Relaxed structures: Si0.96875Ge0.03125/Si0.90625Sn0.09375 on Ge(001)

Each layer is strained to the substrate's lattice, and an alloy is one quasirandom cell.

A superlattice of the two layers (GeSi92Sn3), relaxed in r2SCAN:
96
Lattice="7.9903 0 0 0 7.9903 0 0 0 32.144" pbc="T T T"
Si 4.004 0.004 0.613
Si 4.006 3.996 0.625
Si 7.979 4.005 0.645
Si 7.98 7.986 0.632
Si 2.001 4.001 1.948
Si 2.001 7.988 1.935
Si 5.988 0.001 1.96
Si 5.988 3.998 1.969
Si 1.999 1.993 3.264
Si 5.991 1.998 3.286
Si 2.002 6.001 3.27
Si 5.988 5.996 3.287
Si 0.007 1.994 4.598
Si 3.988 1.994 4.601
Si 0.006 5.999 4.598
Si 3.989 5.999 4.606
Si 0.002 0.001 5.932
Si 3.993 0.002 5.936
Si 0.027 3.996 5.909
Si 3.968 3.995 5.913
Si 1.997 0 7.26
Si 5.993 0.001 7.26
Si 1.997 3.995 7.258
Ge 5.993 3.995 7.259
Si 1.997 1.996 8.585
Si 5.993 1.971 8.608
Si 1.997 5.994 8.584
Si 5.993 6.019 8.607
Si 0.005 1.991 9.919
Si 3.99 1.991 9.919
Si 0.005 5.997 9.918
Si 3.99 5.997 9.918
Si 0.002 3.994 11.236
Si 3.993 3.995 11.236
Si 0.007 7.989 11.249
Si 3.988 7.989 11.249
Si 1.997 3.993 12.566
Si 5.994 3.994 12.553
Si 1.997 7.989 12.581
Si 5.994 7.988 12.564
Si 1.997 1.999 13.9
Si 5.993 2.001 13.879
Si 1.997 5.987 13.9
Si 5.995 5.986 13.882
Si 4.006 2 15.213
Si 7.98 2 15.215
Si 4.004 5.985 15.211
Si 7.983 5.985 15.221
Si 7.975 0 16.533
Si 4.003 3.994 16.541
Si 4.011 7.985 16.521
Si 7.984 3.989 16.553
Si 2.004 0.001 17.809
Si 2.004 3.986 17.861
Si 5.987 3.993 17.891
Si 5.987 7.984 17.886
Si 2.001 6.018 19.133
Si 2.009 1.963 19.162
Si 5.983 1.992 19.218
Si 5.989 5.988 19.23
Si 0.028 1.971 20.489
Si 3.968 1.972 20.545
Si 0.053 6.006 20.498
Si 3.941 6.005 20.511
Si 0.14 3.977 21.758
Si 3.851 4.005 21.808
Si 0.028 0.004 21.856
Si 3.971 7.963 21.903
Sn 6.012 4.079 23.163
Si 6.02 7.909 23.161
Si 1.975 0.014 23.263
Si 1.969 3.975 23.254
Si 1.883 5.993 24.548
Si 6.124 6.12 24.649
Si 1.988 1.992 24.664
Sn 5.986 1.887 24.771
Si 0.037 6.024 26.039
Sn 3.975 6.018 26.039
Si 0.139 1.986 26.149
Si 3.844 1.981 26.16
Si 0.028 4.018 27.408
Si 3.968 3.906 27.51
Si 0.058 7.983 27.451
Si 3.942 0.097 27.556
Si 6.014 0.026 28.766
Si 1.976 4.007 28.814
Si 6.013 3.976 28.757
Si 1.976 7.987 28.867
Si 6.023 2.004 30.118
Si 5.993 5.993 30.078
Si 1.968 2.012 30.15
Si 1.994 5.985 30.156
Si 4.003 2.006 31.43
Si 4.01 5.99 31.44
Si 7.973 5.989 31.447
Si 7.982 2.007 31.481
